Relaxed structures from a DFT study of these cases:
- trichloro(cyclopentadienyl)hafnium adsorbed on a full inhibitor layer of butanethiol (bound by BuSH → C4H9S* + ½ H2; 5.7 per nm²) on bare Ru(0001)
- the reaction [C4H9S]* + HfCpCl3 → Cl* + [C4H9S]Hf(C5H5)Cl2 (HfCpCl3 = trichloro(cyclopentadienyl)hafnium) at a full inhibitor layer of butanethiol (bound by BuSH → C4H9S* + ½ H2; 5.7 per nm²) on bare Ru(0001)
- the reaction HfCpCl3 → C5H4Cl3Hf* + H* (by C-H scission; HfCpCl3 = trichloro(cyclopentadienyl)hafnium) at a full inhibitor layer of butanethiol (bound by BuSH → C4H9S* + ½ H2; 5.7 per nm²) on bare Ru(0001)
- trichloro(cyclopentadienyl)hafnium adsorbed on a full inhibitor layer of butanethiol (bound by BuSH → C4H9S* + ½ H2; 5.7 per nm²), less one molecule per cell, on bare Ru(0001)
- the reaction HfCpCl3 → C5H4Cl3Hf* + H* (by C-H scission; HfCpCl3 = trichloro(cyclopentadienyl)hafnium) at a full inhibitor layer of butanethiol (bound by BuSH → C4H9S* + ½ H2; 5.7 per nm²), less one molecule per cell, on bare Ru(0001)
- the reaction HfCpCl3 → Hf(C5H5)Cl2* + Cl* (HfCpCl3 = trichloro(cyclopentadienyl)hafnium) at a full inhibitor layer of butanethiol (bound by BuSH → C4H9S* + ½ H2; 5.7 per nm²), less one molecule per cell, on bare Ru(0001)
- the reaction [C4H9S]* + HfCpCl3 → Cl* + [C4H9S]Hf(C5H5)Cl2 (HfCpCl3 = trichloro(cyclopentadienyl)hafnium) at a full inhibitor layer of butanethiol (bound by BuSH → C4H9S* + ½ H2; 5.7 per nm²), less one molecule per cell, on bare Ru(0001)

They can include metastable forms and reference structures, such as a clean host or a free molecule. Learned potentials proposed many of the starting structures, and made any amorphous part.

A slab (C37Cl3H77HfRu100S8), relaxed in r2SCAN+rVV10 with the first 50 atoms held:
226
Lattice="13.485 0 0 -6.7425 11.6784 0 0 0 30" pbc="T T F"
Ru 0 1.557 6
Ru 2.697 1.557 6
Ru 5.394 1.557 6
Ru 8.091 1.557 6
Ru 10.788 1.557 6
Ru -1.349 3.893 6
Ru 1.348 3.893 6
Ru 4.045 3.893 6
Ru 6.742 3.893 6
Ru 9.439 3.893 6
Ru -2.697 6.229 6
Ru 0 6.229 6
Ru 2.697 6.229 6
Ru 5.394 6.229 6
Ru 8.091 6.229 6
Ru -4.046 8.564 6
Ru -1.349 8.564 6
Ru 1.348 8.564 6
Ru 4.045 8.564 6
Ru 6.742 8.564 6
Ru -5.394 10.9 6
Ru -2.697 10.9 6
Ru 0 10.9 6
Ru 2.697 10.9 6
Ru 5.394 10.9 6
Ru 1.348 0.779 8.126
Ru 4.045 0.779 8.126
Ru 6.742 0.779 8.126
Ru 9.439 0.779 8.126
Ru 12.136 0.779 8.126
Ru 0 3.114 8.126
Ru 2.697 3.114 8.126
Ru 5.394 3.114 8.126
Ru 8.091 3.114 8.126
Ru 10.788 3.114 8.126
Ru -1.349 5.45 8.126
Ru 1.348 5.45 8.126
Ru 4.045 5.45 8.126
Ru 6.742 5.45 8.126
Ru 9.439 5.45 8.126
Ru -2.697 7.786 8.126
Ru 0 7.786 8.126
Ru 2.697 7.786 8.126
Ru 5.394 7.786 8.126
Ru 8.091 7.786 8.126
Ru -4.046 10.121 8.126
Ru -1.349 10.121 8.126
Ru 1.348 10.121 8.126
Ru 4.045 10.121 8.126
Ru 6.742 10.121 8.126
Ru 8.1 1.549 10.221
Ru 5.39 1.552 10.243
Ru 10.791 1.557 10.235
Ru -1.352 3.895 10.243
Ru 9.448 3.89 10.241
Ru -2.7 6.231 10.234
Ru -0.005 6.222 10.227
Ru 5.399 6.241 10.243
Ru 8.075 6.239 10.247
Ru -4.045 8.569 10.241
Ru -1.334 8.554 10.225
Ru 1.356 8.556 10.245
Ru 4.054 8.564 10.236
Ru 0.011 10.907 10.237
Ru 2.708 10.896 10.237
Ru 0.002 1.563 10.268
Ru 2.679 1.557 10.269
Ru 1.354 3.877 10.26
Ru 4.041 3.89 10.252
Ru 6.733 3.898 10.251
Ru 2.688 6.231 10.261
Ru 6.739 8.563 10.258
Ru -5.384 10.916 10.27
Ru -2.707 10.902 10.259
Ru 5.399 10.902 10.261
Ru 4.079 0.765 12.318
Ru 6.765 0.783 12.291
Ru 9.44 0.775 12.281
Ru 12.121 0.761 12.329
Ru 5.403 3.097 12.31
Ru 8.084 3.147 12.287
Ru 10.772 3.101 12.318
Ru -1.353 5.445 12.305
Ru 4.043 5.436 12.311
Ru 6.771 5.447 12.329
Ru 9.455 5.436 12.287
Ru 1.34 5.491 12.299
Ru -2.671 7.764 12.277
Ru 0.014 7.815 12.303
Ru 2.706 7.768 12.326
Ru 5.425 7.761 12.336
Ru 8.107 7.787 12.323
Ru -4.032 10.125 12.322
Ru -1.342 10.105 12.286
Ru 1.345 10.122 12.312
Ru 4.05 10.118 12.323
Ru 6.759 10.131 12.292
Ru 1.305 0.743 12.43
Ru -0.034 3.18 12.359
Ru 2.718 3.156 12.369
H 1.365 2.337 13.306
S 4.06 8.518 14.038
S 5.49 1.323 14.118
S 10.656 1.582 14.095
S 7.947 4.578 14.149
S -3.936 8.303 14.081
S 0.071 9.304 14.093
S 3.663 4.219 14.248
S -0.309 4.668 14.189
C 1.303 0.079 14.386
H 6.494 10.139 14.597
H 8.44 1.499 14.972
C -6.069 10.605 14.953
H 3.006 1.255 15.17
C 2.372 0.39 15.282
H -2.372 4.209 15.338
C 9.397 1.249 15.435
H 2.325 5.876 15.422
H -3.495 6.354 15.392
H 1.503 7.994 15.44
H 6.022 4.167 15.513
H 9.439 0.165 15.561
C 0.509 8.395 15.642
H -1.602 11.177 15.612
C 5.673 0.443 15.748
C -1.329 4.14 15.651
C 7.091 4.083 15.723
H 1.786 4.23 15.726
C 2.666 4.866 15.66
C -3.858 7.345 15.669
H -0.183 7.553 15.694
H 6.739 0.22 15.828
H -1.086 3.085 15.794
H 6.04 7.442 15.8
H 7.328 3.027 15.852
C 4.066 8.235 15.874
H 8.583 7.248 15.969
H 3.514 7.308 16.02
C -5.278 10.104 16.02
C -4.221 11.03 16.229
H 3.502 9.068 16.3
H 5.936 9.121 16.297
C 5.473 8.148 16.422
H -3.037 9.09 16.614
H 8.007 9.23 16.619
C 9.646 1.989 16.733
H 9.298 3.02 16.654
H 4.48 5.249 16.747
H -1.339 5.985 16.742
H -1.98 7.722 16.659
H 1.148 10.122 16.743
H 4.123 1.505 16.817
H 7.17 5.929 16.817
C -3.027 8.012 16.753
C 5.171 1.227 16.947
H 10.712 2.046 16.933
C 3.507 4.777 16.923
C 7.526 4.902 16.924
C -1.023 4.951 16.891
C 0.473 9.268 16.878
Hf 0.557 0.326 17.022
H 5.716 2.171 17.031
H 8.619 4.961 16.961
H -0.53 9.682 17.011
H -3.493 10.988 17.023
Cl 5.023 11.482 16.971
H 3.713 3.722 17.128
H 0.057 4.979 17.052
Cl 1.138 2.522 17.622
H 9.179 0.206 17.827
H 7.876 1.367 17.782
C 8.96 1.277 17.896
C 5.562 7.735 17.894
H 1.862 8.048 17.944
H 10.693 4.479 18.031
H 2.914 6.503 18.049
H 5.255 6.691 17.992
C -1.705 4.383 18.135
H 1.762 5.196 18.113
C 2.831 5.418 18.134
C 0.879 8.487 18.121
H -1.503 3.311 18.197
H 5.917 4.299 18.224
C 7.01 4.311 18.235
C -3.539 7.673 18.151
H 6.622 7.761 18.173
H 8.868 7.87 18.198
H -1.904 11.146 18.161
C 5.316 0.449 18.255
H 7.318 3.265 18.297
H -3.426 6.6 18.331
H 0.2 7.638 18.26
H 6.371 0.233 18.444
H 3.726 8.652 18.634
C 4.784 8.584 18.892
H 5.177 9.598 18.951
Cl -5.715 11.008 19.108
H -1.759 8.358 19.187
C -2.844 8.468 19.245
H -3.079 9.532 19.162
H 3.648 1.383 19.277
C 9.399 1.782 19.262
H 1.646 10.159 19.269
C 4.713 1.197 19.435
H 10.46 1.577 19.42
H 9.253 2.859 19.363
C -1.234 5.048 19.419
H -1.385 6.129 19.391
C 0.93 9.34 19.381
C 3.401 4.972 19.472
C 7.508 5.05 19.47
H 8.601 5.065 19.507
H 7.167 6.087 19.486
H 5.205 2.163 19.575
H 3.303 3.892 19.594
H -0.169 4.863 19.578
H 4.46 5.225 19.57
H -0.043 9.783 19.604
H 4.847 8.142 19.89
H 8.841 1.294 20.064
H -3.16 8.143 20.238
H 1.236 8.749 20.246
H -1.772 4.66 20.287
H 2.874 5.452 20.3
H 4.818 0.63 20.362
H 7.154 4.568 20.384

A slab (C32H72Ru100S8), relaxed in r2SCAN+rVV10 with the first 50 atoms held:
212
Lattice="13.485 0 0 -6.7425 11.6784 0 0 0 27.5" pbc="T T F"
Ru 0 1.557 6
Ru 2.697 1.557 6
Ru 5.394 1.557 6
Ru 8.091 1.557 6
Ru 10.788 1.557 6
Ru -1.349 3.893 6
Ru 1.348 3.893 6
Ru 4.045 3.893 6
Ru 6.742 3.893 6
Ru 9.439 3.893 6
Ru -2.697 6.229 6
Ru 0 6.229 6
Ru 2.697 6.229 6
Ru 5.394 6.229 6
Ru 8.091 6.229 6
Ru -4.046 8.564 6
Ru -1.349 8.564 6
Ru 1.348 8.564 6
Ru 4.045 8.564 6
Ru 6.742 8.564 6
Ru -5.394 10.9 6
Ru -2.697 10.9 6
Ru 0 10.9 6
Ru 2.697 10.9 6
Ru 5.394 10.9 6
Ru 1.348 0.779 8.126
Ru 4.045 0.779 8.126
Ru 6.742 0.779 8.126
Ru 9.439 0.779 8.126
Ru 12.136 0.779 8.126
Ru 0 3.114 8.126
Ru 2.697 3.114 8.126
Ru 5.394 3.114 8.126
Ru 8.091 3.114 8.126
Ru 10.788 3.114 8.126
Ru -1.349 5.45 8.126
Ru 1.348 5.45 8.126
Ru 4.045 5.45 8.126
Ru 6.742 5.45 8.126
Ru 9.439 5.45 8.126
Ru -2.697 7.786 8.126
Ru 0 7.786 8.126
Ru 2.697 7.786 8.126
Ru 5.394 7.786 8.126
Ru 8.091 7.786 8.126
Ru -4.046 10.121 8.126
Ru -1.349 10.121 8.126
Ru 1.348 10.121 8.126
Ru 4.045 10.121 8.126
Ru 6.742 10.121 8.126
Ru 5.388 1.555 10.24
Ru 8.098 1.551 10.226
Ru 10.795 1.558 10.231
Ru 6.733 3.9 10.249
Ru 9.451 3.887 10.25
Ru -2.699 6.235 10.245
Ru -0.005 6.226 10.239
Ru 5.4 6.237 10.233
Ru 8.082 6.235 10.248
Ru -4.045 8.569 10.236
Ru -1.344 8.552 10.247
Ru 4.052 8.567 10.236
Ru 6.74 8.564 10.241
Ru 0.008 10.904 10.247
Ru 2.703 10.906 10.234
Ru 0.01 1.548 10.257
Ru 2.679 1.557 10.252
Ru -1.352 3.888 10.256
Ru 1.356 3.886 10.254
Ru 4.045 3.891 10.255
Ru 2.695 6.233 10.269
Ru 1.356 8.557 10.261
Ru -5.386 10.907 10.266
Ru -2.704 10.896 10.264
Ru 5.398 10.905 10.262
Ru 1.346 0.784 12.309
Ru 4.023 0.764 12.316
Ru 6.79 0.769 12.302
Ru 9.447 0.772 12.295
Ru 0.018 3.136 12.327
Ru 5.402 3.085 12.324
Ru 10.785 3.107 12.33
Ru 8.089 3.151 12.289
Ru -1.353 5.446 12.32
Ru 4.053 5.429 12.306
Ru 6.757 5.448 12.327
Ru 9.461 5.429 12.303
Ru 1.346 5.467 12.309
Ru -2.688 7.768 12.31
Ru 0.012 7.817 12.328
Ru 2.705 7.769 12.335
Ru 5.431 7.775 12.322
Ru 8.082 7.799 12.308
Ru -1.345 10.115 12.3
Ru 1.339 10.123 12.319
Ru 4.054 10.123 12.313
Ru -4.059 10.159 12.35
Ru 6.756 10.156 12.289
Ru 12.182 0.749 12.355
Ru 2.695 3.137 12.355
S 5.407 1.396 14.027
S -4.044 8.472 14.029
S 4.13 8.594 14.034
S 10.754 1.491 14.064
S -0.156 4.639 14.106
S 7.987 4.608 14.121
S 0.083 9.31 14.117
S 3.646 4.24 14.259
H 6.642 9.31 15.11
H 2.355 6.049 15.259
H 2.95 0.458 15.398
H 8.837 0.953 15.389
H -1.879 3.779 15.49
C 9.907 0.859 15.595
H 6.252 3.85 15.567
C 2.755 5.103 15.628
H 9.519 6.738 15.621
H 1.71 8.462 15.627
H 5.709 10.723 15.552
H 3.407 11.471 15.621
H 3.19 2.157 15.717
C 7.335 3.914 15.714
C -0.857 4.085 15.722
C -4.23 7.793 15.727
C 4.986 0.999 15.787
H 7.743 2.902 15.787
C 0.656 8.711 15.775
C 4.674 8.846 15.786
H 1.921 4.46 15.918
C 5.931 9.692 15.855
H -1.415 11.649 15.931
C 3.499 1.159 16.04
H -0.284 3.195 15.995
H 0.108 7.785 15.964
H 8.191 7.86 15.96
H 4.85 7.843 16.184
H 3.828 9.293 16.316
H 5.586 1.669 16.412
H 4.647 5.764 16.393
H -1.394 6.013 16.509
H -2.323 8.411 16.486
H 0.923 10.678 16.609
H -3.609 9.578 16.74
H 10.074 2.648 16.765
C -0.803 5.139 16.81
C 3.729 5.298 16.776
H 7.287 5.765 16.802
C -3.382 8.506 16.755
C 10.32 1.584 16.855
C 7.712 4.759 16.911
H 8.802 4.887 16.943
H 0.228 5.487 16.94
C 0.442 9.73 16.879
H 0.994 0.845 17.016
H 11.408 1.527 16.981
H -0.629 9.941 16.975
H 4.033 4.32 17.17
C 6.569 9.663 17.244
H 7.551 10.147 17.188
C 3.106 0.962 17.5
H 2.773 7.088 17.463
H 6.759 8.619 17.525
H 1.52 2.432 17.568
C 1.65 1.357 17.726
H -3.474 11.598 17.795
H 8.534 1.101 17.932
C 3.147 6.154 17.895
C 9.617 1 18.074
H 3.754 1.567 18.147
H -2.405 4.436 18.067
C -1.321 4.581 18.136
C -3.626 7.937 18.15
H 5.534 11.375 18.071
H 3.072 11.601 18.118
H 6.149 4.047 18.206
C 7.24 4.14 18.223
H -3.347 6.876 18.157
H 2.059 9.117 18.168
C 0.971 9.238 18.227
H 7.632 3.12 18.301
H -0.895 3.584 18.295
H 2.274 5.649 18.323
C 5.734 10.331 18.327
H 8.786 7.965 18.367
H 0.57 8.236 18.425
H 4.772 9.83 18.462
H 5.024 6.989 18.579
H 1.309 1.122 18.737
C 4.158 6.462 18.99
H -1.792 8.669 19.032
H -1.352 6.485 19.179
C -2.865 8.684 19.232
H 1.071 11.154 19.242
C -0.986 5.468 19.327
H -3.175 9.732 19.276
H 6.248 10.318 19.291
C 10.036 1.655 19.382
H 9.827 2.727 19.37
C 7.674 4.951 19.437
H 7.27 5.965 19.395
C 0.622 10.171 19.38
H 8.764 5.035 19.482
H 0.095 5.527 19.474
H 4.524 5.546 19.46
H -0.457 10.315 19.458
H 11.108 1.531 19.552
H 3.727 7.091 19.773
H 9.509 1.221 20.234
H -1.428 5.085 20.249
H -3.025 8.245 20.219
H 0.976 9.773 20.334
H 7.335 4.494 20.369

A slab (C28ClH63Ru100S7), relaxed in r2SCAN+rVV10 with the first 50 atoms held:
199
Lattice="13.485 0 0 -6.7425 11.6784 0 0 0 30" pbc="T T F"
Ru 0 1.557 6
Ru 2.697 1.557 6
Ru 5.394 1.557 6
Ru 8.091 1.557 6
Ru 10.788 1.557 6
Ru -1.349 3.893 6
Ru 1.348 3.893 6
Ru 4.045 3.893 6
Ru 6.742 3.893 6
Ru 9.439 3.893 6
Ru -2.697 6.229 6
Ru 0 6.229 6
Ru 2.697 6.229 6
Ru 5.394 6.229 6
Ru 8.091 6.229 6
Ru -4.046 8.564 6
Ru -1.349 8.564 6
Ru 1.348 8.564 6
Ru 4.045 8.564 6
Ru 6.742 8.564 6
Ru -5.394 10.9 6
Ru -2.697 10.9 6
Ru 0 10.9 6
Ru 2.697 10.9 6
Ru 5.394 10.9 6
Ru 1.348 0.779 8.126
Ru 4.045 0.779 8.126
Ru 6.742 0.779 8.126
Ru 9.439 0.779 8.126
Ru 12.136 0.779 8.126
Ru 0 3.114 8.126
Ru 2.697 3.114 8.126
Ru 5.394 3.114 8.126
Ru 8.091 3.114 8.126
Ru 10.788 3.114 8.126
Ru -1.349 5.45 8.126
Ru 1.348 5.45 8.126
Ru 4.045 5.45 8.126
Ru 6.742 5.45 8.126
Ru 9.439 5.45 8.126
Ru -2.697 7.786 8.126
Ru 0 7.786 8.126
Ru 2.697 7.786 8.126
Ru 5.394 7.786 8.126
Ru 8.091 7.786 8.126
Ru -4.046 10.121 8.126
Ru -1.349 10.121 8.126
Ru 1.348 10.121 8.126
Ru 4.045 10.121 8.126
Ru 6.742 10.121 8.126
Ru 8.105 1.541 10.24
Ru 2.697 1.553 10.245
Ru 5.398 1.553 10.241
Ru -1.35 3.897 10.237
Ru 1.349 3.892 10.25
Ru 9.445 3.883 10.245
Ru -0.004 6.225 10.24
Ru 2.69 6.234 10.244
Ru 8.082 6.231 10.245
Ru -4.047 8.562 10.236
Ru 1.345 8.558 10.246
Ru 4.049 8.57 10.233
Ru -2.696 10.905 10.247
Ru 0.001 1.564 10.256
Ru 10.778 1.551 10.254
Ru 4.055 3.886 10.258
Ru 6.738 3.891 10.256
Ru -2.687 6.227 10.272
Ru 5.398 6.234 10.254
Ru -1.347 8.558 10.255
Ru 6.741 8.565 10.259
Ru -5.385 10.903 10.252
Ru 0.005 10.91 10.256
Ru 2.707 10.909 10.258
Ru 5.389 10.899 10.254
Ru 1.351 0.775 12.299
Ru 4.032 0.772 12.311
Ru 6.78 0.786 12.331
Ru 9.436 0.795 12.302
Ru 12.137 0.755 12.301
Ru 0.005 3.108 12.319
Ru 2.676 3.13 12.315
Ru 5.397 3.104 12.328
Ru 8.123 3.13 12.313
Ru 10.794 3.09 12.321
Ru 4.056 5.442 12.313
Ru 6.746 5.445 12.333
Ru 9.444 5.432 12.304
Ru -1.338 5.474 12.343
Ru 1.378 5.461 12.316
Ru -2.683 7.766 12.33
Ru 0.002 7.811 12.313
Ru 2.714 7.797 12.3
Ru 5.425 7.769 12.328
Ru 8.084 7.796 12.307
Ru -4.035 10.132 12.316
Ru -1.343 10.099 12.304
Ru 1.354 10.12 12.326
Ru 4.03 10.153 12.335
Ru 6.75 10.157 12.288
S 5.376 1.463 14.043
S 4.046 8.531 14.028
S -4.098 8.569 14.027
S -1.387 3.874 14.054
S 8.033 4.637 14.098
S 2.665 4.652 14.072
S -0.004 9.383 14.124
Cl 0.022 0.044 14.294
H 0.865 7.552 15.382
H -3.598 11.601 15.351
H 2.994 1.639 15.606
H 6.617 3.487 15.609
H -0.888 7.689 15.573
C 0.05 8.248 15.593
C 11.338 3.627 15.726
C 7.63 3.877 15.732
H 10.412 4.205 15.672
H 3.175 7.138 15.725
C 5.004 0.896 15.767
H 11.09 2.562 15.768
H 8.316 3.033 15.846
H 1.503 3.597 15.84
C 2.137 4.487 15.83
H 8.07 7.675 15.795
C 3.613 8.136 15.78
C -4.683 8.486 15.773
H 6.003 9.699 15.843
H -5.202 9.433 15.935
H -1.201 11.627 15.875
C 3.509 0.745 15.979
H 1.507 5.356 16.041
H 2.833 8.854 16.036
H 3.893 10.894 16.234
H 5.448 1.634 16.443
H 5.503 7.408 16.459
H 3.905 3.511 16.571
H -3.074 7.308 16.56
H -2.796 9.043 16.631
H -0.939 5.09 16.739
H 3.939 5.257 16.726
H 6.994 5.658 16.742
C 4.784 8.186 16.739
C 3.285 4.381 16.814
C -3.562 8.27 16.765
C 5.493 9.535 16.797
H 1.069 9.741 16.761
H -0.377 3.433 16.921
C -1.276 4.056 16.886
C 7.729 4.857 16.882
H 8.716 5.337 16.883
C 0.267 9.004 16.89
H -0.632 9.579 17.145
C 4.574 10.719 17.071
H -5.554 11.321 17.061
H 5.157 11.634 17.204
H 1.158 1.375 17.314
C 3.142 0.511 17.442
C 1.634 0.448 17.649
H 6.274 9.482 17.564
H 1.495 7.467 17.745
H 4.4 7.92 17.736
H -3.135 11.261 17.796
C 0.619 8.061 18.036
H 3.978 10.563 17.976
H 3.566 1.315 18.057
H 6.508 3.675 18.188
C -2.019 3.94 18.216
C 7.489 4.159 18.217
C 2.754 4.272 18.243
H 10.598 4.611 18.202
H -0.2 7.347 18.181
C -4.086 8.291 18.198
H 11.065 2.925 18.315
H 2.109 3.39 18.318
H 8.224 3.355 18.338
H 8.575 7.575 18.286
H 2.11 5.136 18.449
H -4.516 9.276 18.409
H 1.371 0.29 18.697
H -2.586 6.97 19.038
H 4.47 3.299 19.146
H 4.52 5.061 19.22
C -3.007 7.964 19.219
H -2.185 8.683 19.162
H 1.767 9.468 19.213
C 3.858 4.194 19.287
H -0.707 5.265 19.329
H 6.875 5.947 19.281
C 0.911 8.8 19.334
C -1.13 4.26 19.41
C 7.562 5.106 19.406
H -0.295 3.558 19.47
H 8.568 5.519 19.517
H 0.058 9.412 19.639
H -3.395 7.98 20.239
H 1.135 8.111 20.15
H -1.684 4.205 20.349
H 3.451 4.163 20.299
H 7.305 4.601 20.339

A molecule (C9Cl2H14HfS), relaxed in r2SCAN+rVV10:
27
C9Cl2H14HfS
C -2.817 2.591 -2.625
C -1.67 2.632 -1.624
C -0.793 1.386 -1.7
C 0.347 1.434 -0.699
S 1.397 -0.077 -0.771
H -2.442 2.523 -3.648
H -3.457 1.724 -2.448
H -3.439 3.485 -2.556
H -2.069 2.727 -0.608
H -1.056 3.522 -1.799
H -1.4 0.496 -1.507
H -0.384 1.276 -2.709
H -0.053 1.575 0.314
H 1.012 2.281 -0.879
Hf 0.703 -0.796 1.398
C 0.583 -3.245 1.697
C 1.478 -3.038 0.625
C 2.623 -2.369 1.131
C 2.433 -2.163 2.514
C 1.165 -2.692 2.865
H -0.392 -3.703 1.632
H 1.313 -3.314 -0.405
H 3.477 -2.056 0.552
H 3.11 -1.654 3.181
H 0.718 -2.666 3.847
Cl -1.65 -0.81 1.328
Cl 1.266 0.93 2.894
